Relaxed crystal structures

Tl2Te (Fm-3m), relaxed in r2SCAN+rVV10:
{"group": "Fm-3m", "cell": {"a": 7.76}, "sites": [["Te", "4a", 0, 0, 0], ["Tl", "8c", 0.25, 0.25, 0.25]]}
